Relaxed structures from a DFT study of Cl on N's site in a stack of monoclinic ZrO2(010) between TiN(001) electrodes with 5.5 more O per nm²

They can include metastable forms and reference structures, such as a clean host or a free molecule. Learned potentials proposed many of the starting structures, and made any amorphous part.

A periodic cell (ClN59O124Ti60Zr56), relaxed in r2SCAN:
300
Lattice="10.6607 0 0 3.6445 10.1684 0 0.5174 -0.2549 30.6042" pbc="T T T"
Ti 9.898 6.679 0.044
N 4.866 1.339 0.131
N 11.283 2.271 0.098
N 7.236 3.054 0.138
N 11.987 6.418 0.127
N 6.149 9.871 0.097
N 8.963 0.431 0.181
N 3.08 3.904 0.179
N 9.596 4.717 0.237
N 5.439 5.646 0.175
N 7.872 7.256 0.209
N 3.709 8.155 0.175
N 10.253 8.965 0.21
Ti 11.36 2.172 2.12
N 11.688 4.311 2.143
N 8.178 9.41 2.136
Ti 6.082 9.911 2.132
N 0.397 0.101 2.197
Ti 9.002 0.519 2.174
N 6.915 0.941 2.173
Ti 4.828 1.365 2.163
N 2.767 1.782 2.178
N 9.292 2.61 2.163
Ti 7.236 3.046 2.19
N 5.149 3.491 2.153
Ti 3.073 3.855 2.204
Ti 9.61 4.696 2.231
N 7.527 5.162 2.204
Ti 5.454 5.598 2.237
N 3.402 6.042 2.164
Ti 12.001 6.432 2.232
N 9.934 6.841 2.191
N 5.79 7.746 2.165
Ti 3.722 8.209 2.194
N 12.31 8.556 2.173
Ti 10.263 8.99 2.233
Ti 7.863 7.282 2.255
Ti 0.39 0.106 4.349
N 8.991 0.519 4.301
Ti 6.917 0.941 4.329
N 4.838 1.368 4.291
Ti 2.775 1.761 4.314
N 11.375 2.203 4.288
Ti 9.316 2.618 4.307
N 7.233 3.052 4.276
Ti 5.145 3.479 4.309
N 3.089 3.894 4.302
Ti 11.708 4.289 4.277
N 9.621 4.731 4.316
Ti 7.532 5.148 4.334
N 5.472 5.615 4.323
Ti 3.404 6.031 4.289
N 12.005 6.434 4.303
Ti 9.947 6.857 4.316
N 7.857 7.29 4.305
Ti 5.762 7.754 4.278
N 3.715 8.155 4.325
Ti 12.321 8.573 4.324
N 10.242 8.984 4.321
Ti 8.166 9.442 4.25
N 6.099 9.845 4.305
Ti 7.27 3.086 6.344
Ti 7.833 7.36 6.274
Ti 9.004 0.545 6.384
N 6.925 0.956 6.418
Ti 4.807 1.289 6.395
N 2.784 1.774 6.44
Ti 11.376 2.233 6.421
N 9.316 2.63 6.42
N 5.168 3.489 6.428
Ti 3.07 3.913 6.393
N 11.704 4.32 6.421
Ti 9.667 4.707 6.396
Ti 5.468 5.68 6.427
Ti 12.022 6.42 6.361
Ti 3.743 8.138 6.422
Ti 10.208 8.966 6.436
N 8.159 9.414 6.356
N 0.373 0.102 6.472
N 7.556 5.193 6.458
N 3.412 6.032 6.48
N 9.923 6.851 6.491
N 5.787 7.738 6.455
N 12.316 8.579 6.462
Ti 6.098 9.816 6.55
Ti 7.06 1.113 8.436
N 4.893 1.445 8.396
N 3.149 3.854 8.409
N 5.51 5.568 8.42
N 12.021 6.448 8.417
N 10.299 9.01 8.434
N 8.972 0.59 8.543
N 11.388 2.195 8.461
N 7.285 3.069 8.477
Ti 5.12 3.506 8.54
N 9.655 4.681 8.453
N 5.871 9.941 8.465
Ti 7.491 4.955 8.644
N 3.643 8.16 8.58
Ti 0.325 0.222 8.694
Ti 10.185 6.572 8.663
Ti 12.286 8.598 8.685
Ti 3.319 5.972 8.842
Cl 7.824 7.512 8.771
Ti 2.906 1.614 8.968
Ti 9.403 2.691 9.076
Ti 11.9 4.09 9.085
Ti 5.406 7.665 9.171
Ti 8.893 9.874 9.496
O 3.698 0.565 10.389
O 6.598 0.809 10.44
O 2.191 5.249 10.378
O 2.308 2.665 10.535
O 5.063 3.425 10.534
O 10.58 3.554 10.546
O 7.512 5.021 10.507
O 4.463 6.36 10.501
O 10.696 0.612 10.637
O 10.148 6.281 10.555
O 12.006 8.647 10.572
O 6.011 8.394 10.785
O 8.468 2.404 10.96
O 8.97 8.738 10.987
Zr 8.79 0.296 11.528
Zr 3.539 4.437 11.582
Zr 9.08 4.644 11.619
Zr 6.354 2.468 11.865
Zr 11.511 2.154 11.978
Zr 10.528 7.622 12.046
Zr 7.606 9.783 12.1
Zr 5.205 7.239 12.243
O 4.848 1.255 12.848
O 3.605 6.064 12.896
O 9.055 6.28 12.877
O 10.042 1.071 13.03
O 2.287 3.528 13.043
O 2.17 0.887 13.068
O 7.434 1.082 13.135
O 10.334 3.597 13.144
O 4.99 3.667 13.142
O 7.65 3.679 13.107
O 11.984 8.854 13.077
O 4.073 8.589 13.226
O 6.651 8.534 13.333
O 6.378 6.117 13.428
O 11.597 6.308 13.351
O 9.296 8.799 13.384
Zr 13.235 7.397 14.129
Zr 3.58 2.276 14.177
Zr 8.894 2.316 14.214
Zr 8.009 7.279 14.318
Zr 11.54 4.623 14.615
Zr 6.206 4.514 14.662
Zr 5.283 9.608 14.654
Zr 10.683 9.693 14.673
O 3.386 0.56 15.313
O 8.682 0.639 15.424
O 2.521 5.698 15.369
O 7.869 5.624 15.464
O 7.44 3.138 15.75
O 2.109 3.183 15.687
O 4.756 3.178 15.687
O 10.115 3.225 15.697
O 3.858 8.288 15.725
O 11.866 8.299 15.717
O 6.524 8.283 15.818
O 9.209 8.253 15.815
O 0.723 0.633 16.004
O 6.019 0.628 16.019
O 10.555 5.692 16.045
O 5.22 5.664 16.065
Zr 3.521 4.595 16.776
Zr 7.98 9.665 16.819
Zr 13.33 9.676 16.804
Zr 8.888 4.559 16.852
Zr 11.507 2.308 17.232
Zr 6.157 2.291 17.261
Zr 5.286 7.369 17.268
Zr 10.628 7.389 17.258
O 4.44 1.216 17.954
O 9.797 1.226 17.959
O 3.575 6.293 17.953
O 8.947 6.284 17.988
O 2.27 3.686 18.264
O 4.938 3.688 18.345
O 7.606 3.677 18.308
O 6.745 8.769 18.319
O 12.073 8.771 18.273
O 10.284 3.687 18.353
O 4.076 8.781 18.36
O 9.406 8.783 18.38
O 1.788 1.208 18.663
O 7.113 1.204 18.68
O 6.257 6.293 18.701
O 11.589 6.301 18.702
Zr 3.495 2.306 19.406
Zr 8.839 2.289 19.418
Zr 7.978 7.382 19.425
Zr 13.307 7.389 19.415
Zr 6.212 4.579 19.856
Zr 11.543 4.59 19.852
Zr 5.358 9.667 19.853
Zr 10.681 9.663 19.858
O 2.613 5.66 20.549
O 3.436 0.584 20.553
O 8.765 0.579 20.555
O 7.934 5.655 20.56
O 2.112 3.196 20.946
O 4.776 3.19 20.887
O 10.1 3.197 20.886
O 3.926 8.274 20.895
O 9.252 8.27 20.906
O 11.919 8.273 20.943
O 7.445 3.193 20.98
O 6.586 8.274 20.96
O 0.753 0.597 21.273
O 6.108 0.579 21.297
O 5.281 5.658 21.312
O 10.601 5.661 21.305
Zr 3.561 4.581 22.018
Zr 8.886 4.579 22.033
Zr 8.021 9.663 22.016
Zr 13.368 9.672 22.01
Zr 11.498 2.323 22.444
Zr 10.65 7.385 22.446
Zr 6.176 2.31 22.455
Zr 5.33 7.377 22.468
O 4.483 1.201 23.163
O 9.798 1.211 23.202
O 3.611 6.294 23.169
O 8.933 6.307 23.166
O 2.295 3.707 23.498
O 10.301 3.71 23.541
O 4.077 8.765 23.533
O 6.749 8.761 23.493
O 9.416 8.771 23.545
O 12.079 8.784 23.472
O 4.97 3.689 23.56
O 7.645 3.698 23.554
O 1.824 1.215 23.804
O 7.154 1.251 23.88
O 6.264 6.282 23.926
O 11.629 6.298 23.876
Zr 3.514 2.294 24.596
Zr 7.96 7.364 24.622
Zr 13.296 7.37 24.602
Zr 8.884 2.323 24.656
Zr 5.301 9.721 25.025
Zr 10.661 9.709 24.982
Zr 6.271 4.557 25.111
Zr 11.599 4.615 25.083
O 3.323 0.604 25.751
O 7.913 5.712 25.835
O 8.626 0.696 25.886
O 2.61 5.684 25.884
O 4.832 3.128 26.083
O 2.191 3.169 26.134
O 10.216 3.275 26.056
O 3.835 8.303 26.058
O 9.186 8.281 26.1
O 11.881 8.383 26.084
O 6.482 8.33 26.171
O 5.863 0.532 26.337
O 11.235 0.681 26.304
O 7.526 3.233 26.307
O 10.563 5.842 26.393
O 5.193 5.611 26.458
Zr 7.874 9.638 27.231
Zr 13.309 9.685 27.25
Zr 3.618 4.423 27.278
Zr 9.086 4.676 27.269
Zr 5.122 7.344 27.528
Zr 6.219 2.104 27.552
Zr 11.566 2.26 27.636
Zr 10.59 7.65 27.59
O 4.436 1.146 28.37
O 4.209 8.938 28.459
O 10.036 3.324 28.58
O 2.07 3.799 28.621
O 12.273 8.381 28.63
O 2.1 0.81 28.65
O 7.464 0.953 28.667
O 10.224 0.993 28.693
O 5.304 3.521 28.693
O 3.912 5.997 28.661
O 9.169 8.807 28.663
O 7.774 4.862 28.754
O 10.159 6.164 28.806
O 6.602 7.666 28.768
Ti 0.783 -0.102 29.956
Ti 3.373 1.266 30.035
Ti 9.82 2.412 30.259
Ti 7.415 0.773 30.466
Ti 12.322 4.033 30.516
Ti 7.986 4.914 30.507
Ti 12.712 8.312 30.539
Ti 5.552 3.346 30.563
Ti 3.916 5.907 30.566
Ti 6.38 7.463 30.599
Ti 8.835 9.043 30.581

A periodic cell (ClN59O124Ti60Zr56), relaxed in r2SCAN:
300
Lattice="10.6607 0 0 3.6445 10.1684 0 0.5174 -0.2549 30.6042" pbc="T T T"
Ti 9.947 6.628 0.029
N 4.911 1.281 0.126
N 11.336 2.21 0.091
N 7.288 2.987 0.124
N 12.033 6.364 0.117
N 6.188 9.819 0.085
N 9.004 0.367 0.172
N 3.13 3.846 0.174
N 9.652 4.66 0.224
N 5.484 5.588 0.172
N 7.912 7.198 0.191
N 3.755 8.087 0.173
N 10.296 8.902 0.194
Ti 11.415 2.108 2.101
N 5.201 3.424 2.146
N 11.742 4.247 2.137
N 5.836 7.686 2.147
N 8.228 9.349 2.124
Ti 6.13 9.851 2.123
N 0.447 0.037 2.193
Ti 9.055 0.444 2.157
N 6.966 0.869 2.162
Ti 4.886 1.306 2.156
N 2.815 1.721 2.165
N 9.347 2.542 2.155
Ti 7.287 2.984 2.175
Ti 3.124 3.794 2.198
Ti 9.663 4.635 2.221
N 7.582 5.088 2.187
Ti 5.497 5.528 2.235
N 3.45 5.981 2.164
Ti 12.057 6.372 2.227
N 9.983 6.78 2.178
Ti 7.909 7.211 2.235
Ti 3.776 8.151 2.164
N 12.36 8.496 2.167
Ti 10.305 8.926 2.213
Ti 5.818 7.679 4.249
Ti 8.206 9.37 4.239
N 9.046 0.44 4.301
Ti 6.976 0.861 4.317
N 4.891 1.294 4.276
Ti 2.827 1.714 4.301
N 11.429 2.132 4.283
Ti 9.376 2.534 4.286
N 7.291 2.966 4.263
Ti 5.201 3.4 4.302
N 3.147 3.836 4.299
Ti 11.757 4.23 4.274
N 9.683 4.653 4.298
Ti 7.593 5.067 4.317
N 5.529 5.537 4.311
Ti 3.46 5.978 4.298
N 12.06 6.372 4.291
Ti 10.002 6.79 4.302
N 7.912 7.214 4.263
N 3.768 8.086 4.323
Ti 12.374 8.501 4.314
N 10.296 8.912 4.307
N 6.156 9.78 4.283
Ti 0.45 0.027 4.367
Ti 7.874 7.288 6.212
Ti 7.323 2.888 6.326
Ti 12.086 6.381 6.339
N 5.854 7.66 6.347
Ti 9.034 0.464 6.408
N 6.966 0.831 6.449
Ti 4.881 1.239 6.361
N 2.836 1.732 6.376
Ti 11.435 2.169 6.429
N 9.382 2.526 6.373
N 5.228 3.38 6.423
Ti 3.133 3.833 6.4
Ti 9.737 4.59 6.363
N 7.643 5.054 6.42
Ti 5.528 5.591 6.395
N 12.37 8.512 6.423
Ti 10.262 8.928 6.446
N 8.218 9.331 6.398
N 0.454 0.023 6.516
N 11.771 4.253 6.457
N 3.484 5.972 6.526
N 9.981 6.774 6.458
Ti 3.838 8.056 6.501
Ti 6.186 9.74 6.495
N 4.909 1.335 8.429
N 3.204 3.79 8.417
N 9.708 4.572 8.447
Ti 7.738 4.679 8.399
N 5.656 5.388 8.387
N 12.063 6.448 8.386
N 10.3 8.872 8.434
N 6.142 9.997 8.431
N 11.493 2.177 8.482
N 7.372 2.861 8.473
Ti 5.161 3.354 8.539
Ti 0.458 0.001 8.571
N 9.028 0.469 8.558
Ti 7.035 0.868 8.618
Ti 10.216 6.726 8.576
Cl 7.818 7.362 8.622
N 3.651 8.136 8.551
Ti 3.333 6.059 8.755
Ti 12.331 8.563 8.751
Ti 11.839 4.241 8.948
Ti 2.802 1.804 9.029
Ti 8.101 9.745 9.099
Ti 9.597 2.469 9.233
Ti 6.157 6.323 9.957
O 2.207 5.273 10.281
O 3.583 0.592 10.431
O 7.464 5.121 10.424
O 5.102 3.384 10.522
O 10.113 6.311 10.487
O 10.595 0.823 10.6
O 6.889 0.862 10.599
O 10.726 3.642 10.55
O 12.054 8.618 10.618
O 2.419 2.68 10.73
O 4.503 6.075 10.686
O 6.242 7.971 10.837
O 8.895 8.852 10.767
O 8.563 2.61 11.037
Zr 8.74 0.326 11.573
Zr 3.467 4.379 11.571
Zr 9.142 4.668 11.571
Zr 6.362 2.487 11.896
Zr 10.45 7.697 11.95
Zr 11.468 2.217 12.025
Zr 7.71 9.783 12.064
Zr 5.056 7.368 12.372
O 8.923 6.357 12.76
O 4.821 1.303 12.867
O 3.459 6.182 12.906
O 9.99 1.16 13.068
O 2.208 3.629 13.118
O 4.91 3.736 13.139
O 10.259 3.709 13.14
O 7.578 3.76 13.108
O 11.903 8.927 13.074
O 2.095 0.996 13.155
O 7.398 1.157 13.206
O 6.601 8.657 13.332
O 3.955 8.757 13.26
O 9.264 8.844 13.303
O 11.459 6.401 13.367
O 6.243 6.223 13.481
Zr 13.124 7.472 14.146
Zr 3.521 2.321 14.186
Zr 8.837 2.391 14.233
Zr 7.95 7.327 14.283
Zr 11.497 4.687 14.622
Zr 6.144 4.555 14.66
Zr 5.252 9.702 14.688
Zr 10.633 9.749 14.677
O 3.339 0.632 15.366
O 8.63 0.691 15.446
O 7.844 5.664 15.414
O 2.455 5.768 15.389
O 2.069 3.246 15.72
O 4.716 3.225 15.692
O 10.079 3.281 15.699
O 3.815 8.339 15.739
O 11.808 8.362 15.733
O 7.392 3.197 15.76
O 6.487 8.33 15.82
O 9.166 8.31 15.763
O 0.673 0.695 16.035
O 5.972 0.677 16.026
O 5.182 5.704 16.082
O 10.505 5.742 16.065
Zr 3.474 4.644 16.781
Zr 8.838 4.612 16.848
Zr 7.944 9.701 16.824
Zr 13.288 9.729 16.816
Zr 6.113 2.334 17.27
Zr 11.469 2.366 17.251
Zr 5.242 7.417 17.267
Zr 10.585 7.43 17.262
O 4.41 1.25 17.971
O 9.762 1.273 17.977
O 3.531 6.338 17.957
O 8.883 6.339 17.969
O 2.234 3.733 18.284
O 7.565 3.718 18.311
O 6.707 8.809 18.324
O 12.038 8.81 18.282
O 4.896 3.73 18.351
O 10.237 3.743 18.357
O 4.037 8.825 18.371
O 9.368 8.823 18.37
O 7.079 1.243 18.685
O 1.753 1.253 18.675
O 6.209 6.337 18.713
O 11.54 6.346 18.712
Zr 3.462 2.339 19.414
Zr 8.801 2.33 19.425
Zr 7.936 7.418 19.429
Zr 13.272 7.426 19.421
Zr 6.179 4.614 19.855
Zr 11.514 4.625 19.854
Zr 5.327 9.701 19.855
Zr 10.652 9.697 19.855
O 3.405 0.615 20.563
O 8.732 0.613 20.563
O 2.583 5.695 20.556
O 7.908 5.686 20.556
O 4.75 3.217 20.892
O 10.075 3.224 20.888
O 3.899 8.3 20.902
O 9.226 8.297 20.901
O 11.889 8.307 20.947
O 2.085 3.229 20.954
O 7.415 3.227 20.982
O 6.556 8.305 20.965
O 0.724 0.624 21.275
O 6.079 0.605 21.296
O 5.254 5.684 21.318
O 10.572 5.689 21.309
Zr 3.537 4.606 22.018
Zr 8.862 4.604 22.031
Zr 7.997 9.685 22.015
Zr 13.342 9.696 22.008
Zr 11.48 2.344 22.446
Zr 10.629 7.407 22.448
Zr 6.157 2.331 22.456
Zr 5.31 7.398 22.474
O 4.469 1.216 23.166
O 9.784 1.228 23.205
O 3.596 6.311 23.178
O 8.914 6.326 23.168
O 2.282 3.722 23.502
O 10.283 3.73 23.537
O 4.058 8.784 23.536
O 6.733 8.775 23.498
O 9.398 8.79 23.543
O 12.063 8.799 23.476
O 4.953 3.706 23.562
O 7.631 3.712 23.554
O 1.808 1.231 23.807
O 7.14 1.266 23.878
O 6.25 6.295 23.927
O 11.615 6.314 23.872
Zr 3.505 2.303 24.595
Zr 7.946 7.374 24.628
Zr 13.281 7.386 24.605
Zr 8.873 2.334 24.654
Zr 5.29 9.729 25.022
Zr 10.65 9.719 24.976
Zr 6.267 4.564 25.107
Zr 11.592 4.624 25.074
O 3.31 0.616 25.755
O 7.903 5.718 25.841
O 8.617 0.704 25.886
O 2.597 5.691 25.888
O 10.223 3.273 26.047
O 4.836 3.125 26.084
O 2.188 3.175 26.129
O 3.823 8.309 26.059
O 9.176 8.288 26.097
O 11.868 8.394 26.083
O 6.471 8.339 26.174
O 5.847 0.538 26.326
O 11.225 0.677 26.309
O 7.531 3.236 26.299
O 5.177 5.615 26.442
O 10.548 5.848 26.376
Zr 7.867 9.649 27.232
Zr 3.617 4.417 27.261
Zr 9.094 4.662 27.26
Zr 13.297 9.688 27.256
Zr 6.249 2.088 27.544
Zr 5.12 7.338 27.52
Zr 11.588 2.245 27.634
Zr 10.587 7.64 27.582
O 4.463 1.146 28.376
O 4.201 8.914 28.465
O 2.135 0.763 28.635
O 7.494 0.898 28.64
O 10.055 3.299 28.565
O 2.102 3.764 28.625
O 12.292 8.337 28.613
O 10.256 0.979 28.704
O 5.356 3.5 28.692
O 3.935 5.965 28.66
O 9.17 8.789 28.655
O 7.801 4.818 28.757
O 10.189 6.136 28.795
O 6.61 7.615 28.755
Ti 0.82 -0.136 29.954
Ti 3.404 1.227 30.039
Ti 9.857 2.374 30.251
Ti 7.457 0.712 30.444
Ti 5.596 3.297 30.55
Ti 12.361 3.987 30.525
Ti 8.034 4.865 30.508
Ti 12.753 8.248 30.516
Ti 3.962 5.842 30.554
Ti 6.422 7.401 30.586
Ti 8.867 8.992 30.577
